Relaxed crystal structures

Er2O2Te (I4/mmm), relaxed in r2SCAN:
{"group": "I4/mmm", "cell": {"a": 3.874, "c": 12.315}, "sites": [["Er", "4e", 0, 0, 0.3365], ["O", "4d", 0, 0.5, 0.25], ["Te", "2a", 0, 0, 0]]}

Er2O2Te (C2/c), relaxed in r2SCAN:
{"group": "C2/c", "cell": {"a": 12.999, "b": 3.92, "c": 7.709, "beta": 107.05}, "sites": [["Er", "8f", 0.335, 0.0026, 0.417], ["O", "8f", 0.2517, 0.5042, 0.3759], ["Te", "4e", 0, 0.0862, 0.25]]}
